Relaxed surfaces of Ba3SeSnSi3 (Pnma)

Miller indices refer to the conventional cell with roughly a = 12.5 Å, b = 9.2 Å, c = 8.8 Å. A slab's termination, or an adsorbate's site, needn't be the most stable one. Unless it was free, the lattice is the bulk crystal's, which may come from another functional.

A (211) slab (36 Ba, 12 Se, 36 Si and 12 Sn atoms), relaxed in r2SCAN+rVV10 with the first 32 atoms held:
96
Lattice="12.7994 0 0 -0.3805 17.9702 0 0 0 28.5183" pbc="T T F"
Ba 3.013 13.968 12.443
Ba 8.638 17.503 12.392
Ba 3.007 4.915 12.51
Ba 8.828 8.6 12.475
Sn 6.449 14.739 12.801
Si 5.738 7.024 12.966
Sn 12.37 5.263 13.285
Si 11.365 15.582 13.388
Si 0.98 7.52 13.505
Si 0.79 16.458 13.457
Ba -0.146 10.815 13.726
Ba 12.755 1.688 13.866
Si 5.548 16.99 13.961
Si 7.454 5.838 14.136
Se 9.535 2.108 14.245
Se 3.075 11.188 14.151
Se 9.474 11.308 14.273
Se 3.135 2.228 14.367
Si 11.555 7.578 14.383
Si 0.281 14.396 14.557
Ba 6.254 11.728 14.652
Ba 6.355 2.601 14.792
Si 5.23 5.896 15.013
Si 5.039 14.928 15.061
Si 7.263 15.805 15.13
Sn 6.639 8.153 15.233
Si 0.471 6.392 15.552
Sn 12.179 16.647 15.717
Ba 10.181 4.816 16.043
Ba 3.203 8.501 16.009
Ba 9.99 13.883 16.126
Ba 2.816 17.418 16.076
Ba 9.423 0.841 8.197
Sn 0.041 1.574 8.212
Ba 9.153 9.845 8.309
Sn 5.413 10.223 8.428
Ba 2.547 12.592 8.421
Ba 2.851 3.64 8.468
Si 12.335 11.011 8.528
Si 5.448 1.537 8.815
Si 7.16 3.206 8.811
Si 7.015 12.313 8.915
Ba 6.042 15.567 9.359
Ba 6.2 6.623 9.543
Se 2.85 15.593 9.642
Se 9.226 15.984 9.556
Se 2.997 6.554 9.678
Se 9.378 6.996 9.725
Si 12.486 3.701 9.888
Ba 12.638 7.262 10.248
Ba -0.32 16.479 10.159
Si 7.17 1.35 10.435
Si 0.909 10.458 10.401
Si 5.156 12.145 10.391
Sn -0.208 12.86 10.541
Si 11.538 1.641 10.585
Si 1.092 1.893 10.661
Si 11.35 10.522 10.664
Si 6.892 10.613 10.67
Sn 5.583 3.328 10.935
Ba 9.246 13.138 11.425
Ba 9.284 4.067 11.47
Ba 3.837 0.304 11.635
Ba 3.709 9.296 11.607
Ba 2.5 4.12 16.911
Ba 2.373 13.111 16.883
Ba 9.725 9.349 17.048
Ba 9.763 0.278 17.093
Sn 0.626 10.088 17.584
Si 12.117 2.803 17.849
Si 7.659 2.894 17.854
Si 5.118 11.523 17.857
Si 7.471 11.775 17.933
Sn 6.418 0.556 17.977
Si 1.054 1.271 18.127
Si 5.301 2.958 18.117
Si 11.839 12.066 18.083
Ba 6.371 6.154 18.271
Ba 6.149 14.907 18.36
Si 6.523 9.715 18.631
Se 9.631 6.42 18.793
Se 3.212 6.862 18.84
Se 2.979 15.793 18.877
Ba 0.01 6.793 18.975
Se 9.402 15.402 18.962
Ba -0.213 15.82 19.159
Si 11.994 1.103 19.603
Si 11.849 10.21 19.707
Si 0.761 11.878 19.704
Si 6.674 2.405 19.99
Ba 3.663 0.824 20.097
Sn 0.796 3.193 20.091
Ba 3.358 9.776 20.05
Ba 9.856 3.571 20.209
Sn 6.168 11.842 20.306
Ba 9.586 12.575 20.321

A (210) slab (24 Ba, 8 Se, 24 Si and 8 Sn atoms), relaxed in r2SCAN+rVV10 with the first 28 atoms held:
64
Lattice="8.915 0 0 0 22.2854 0 0 0 26.417" pbc="T T F"
Ba 4.56 8.807 11.165
Ba 8.812 19.949 11.165
Se 2.322 11.085 11.838
Se 2.136 22.228 11.838
Si 3.772 5.484 11.881
Si 0.685 16.627 11.881
Ba 7.521 5.432 11.956
Si 1.81 6.846 12.009
Ba 5.852 16.575 11.956
Si 2.647 17.989 12.009
Ba 4.355 2.185 12.694
Ba 0.103 13.328 12.694
Sn 7.167 10.218 13.101
Sn 6.206 21.36 13.101
Sn 1.748 4.498 13.316
Sn 2.709 15.641 13.316
Ba 8.812 1.387 13.723
Ba 4.56 12.53 13.723
Si 7.105 7.87 14.408
Si 6.268 19.012 14.408
Si 5.143 9.231 14.536
Ba 1.394 9.283 14.461
Ba 3.063 20.426 14.461
Si 8.23 20.374 14.536
Se 6.593 3.63 14.579
Se 6.78 14.773 14.579
Ba 4.355 5.909 15.252
Ba 0.103 17.052 15.252
Sn 7.041 2.049 7.749
Sn 6.331 13.191 7.749
Ba 4.92 4.753 8.763
Ba 8.452 15.895 8.763
Si 4.997 1.44 9.35
Se 6.665 7.209 9.427
Si 8.376 12.583 9.35
Se 6.707 18.352 9.427
Ba 1.16 1.932 9.571
Ba 3.297 13.074 9.571
Si 7.045 0.323 9.845
Si 6.328 11.466 9.845
Ba 8.904 9.299 10.127
Ba 4.468 20.441 10.127
Si 6.832 2.617 10.412
Si 6.54 13.76 10.412
Si 1.852 4.978 10.569
Si 2.606 16.12 10.569
Si 7.063 9.738 15.848
Si 6.309 20.881 15.848
Si 2.375 0.955 16.005
Si 2.083 12.098 16.005
Ba 0.011 5.417 16.29
Ba 4.447 16.56 16.29
Si 2.587 3.25 16.572
Si 1.87 14.393 16.572
Ba 5.618 1.641 16.846
Ba 7.755 12.784 16.846
Se 2.25 7.506 16.99
Se 2.208 18.649 16.99
Si 0.539 2.132 17.067
Si 3.918 13.275 17.067
Ba 3.995 9.963 17.654
Ba 0.463 21.106 17.654
Sn 2.584 1.524 18.668
Sn 1.874 12.667 18.668

A (011) slab (24 Ba, 8 Se, 24 Si and 8 Sn atoms), relaxed in r2SCAN+rVV10 with the first 20 atoms held:
64
Lattice="12.6193 0 0 0 12.7994 0 0 0 28.46" pbc="T T F"
Si 0.034 1.17 12.139
Si 6.276 7.57 12.139
Si 11.921 5.929 12.164
Si 7.008 12.328 12.164
Ba 6.252 2.619 13.631
Ba 0.058 9.018 13.631
Ba 8.814 6.355 14.13
Ba 10.115 12.755 14.13
Se 9.379 3.135 14.163
Se 9.55 9.535 14.163
Ba 2.504 0.045 14.33
Se 3.069 3.265 14.297
Ba 3.805 6.444 14.33
Se 3.24 9.665 14.297
Ba 12.561 3.781 14.829
Ba 6.368 10.181 14.829
Si 5.611 0.471 16.296
Si 6.343 5.23 16.321
Si 0.699 6.871 16.296
Si 12.586 11.629 16.321
Se 3.394 3.424 7.885
Se 2.915 9.823 7.885
Ba 3.476 0.193 8.04
Ba 2.833 6.593 8.04
Ba 6.236 3.708 8.942
Ba 0.073 10.108 8.942
Si 12.444 5.615 9.783
Si 6.484 12.014 9.783
Si 0.727 0.546 9.941
Si 5.582 6.945 9.941
Si 7.394 1.233 10.619
Sn 8.035 6.161 10.649
Si 11.535 7.633 10.619
Sn 10.894 12.56 10.649
Ba 2.321 3.518 11.024
Ba 3.988 9.918 11.024
Ba 10.231 3.245 11.054
Ba 8.698 9.645 11.054
Sn 4.77 0.696 11.228
Sn 1.54 7.096 11.228
Si 5.664 5.331 11.731
Si 0.645 11.731 11.731
Si 11.974 1.069 16.729
Si 6.955 7.468 16.729
Sn 11.079 5.704 17.232
Sn 7.85 12.104 17.232
Ba 8.631 2.882 17.436
Ba 3.921 3.155 17.406
Ba 10.298 9.281 17.436
Ba 2.388 9.554 17.406
Sn 1.725 0.239 17.811
Si 1.084 5.166 17.841
Sn 4.584 6.639 17.811
Si 5.225 11.566 17.841
Si 7.037 5.854 18.519
Si 11.892 12.254 18.519
Si 6.135 0.785 18.677
Si 0.175 7.185 18.677
Ba 12.546 2.692 19.518
Ba 6.383 9.092 19.518
Ba 9.786 6.207 20.42
Ba 9.143 12.607 20.42
Se 9.704 2.976 20.575
Se 9.225 9.376 20.575

A (100) slab (12 Ba, 4 Se, 12 Si and 4 Sn atoms), relaxed in r2SCAN+rVV10 with the first 10 atoms held:
32
Lattice="8.915 0 0 0 9.1841 0 0 0 28.4193" pbc="T T F"
Si 6.268 5.693 12.404
Si 6.268 8.083 12.404
Sn 2.709 2.296 13.414
Ba 0.103 0.037 14.21
Ba 0.103 4.555 14.21
Se 2.322 6.888 14.774
Se 6.78 2.296 14.946
Ba 4.56 4.629 15.51
Ba 4.56 9.147 15.51
Sn 7.167 6.888 16.307
Se 2.069 6.783 8.5
Se 6.756 2.454 8.635
Ba 4.215 4.405 8.586
Ba 8.886 0.036 9.175
Ba 8.805 4.704 9.471
Sn 6.2 7.029 9.983
Si 2.662 1.686 10.684
Si 2.428 3.958 11.448
Ba 3.033 7.363 11.569
Ba 5.912 2.205 11.742
Si 0.643 2.359 11.752
Si 8.229 6.949 11.77
Si 1.891 3.042 16.941
Si 1.985 0.837 17.837
Si 3.926 2.324 17.905
Ba 1.367 6.495 17.898
Ba 7.67 2.35 18.013
Si 5.119 6.825 18.031
Si 7.064 8.126 18.677
Si 7.061 5.721 18.788
Sn 2.01 2.879 19.671
Ba 4.245 0.056 20.051
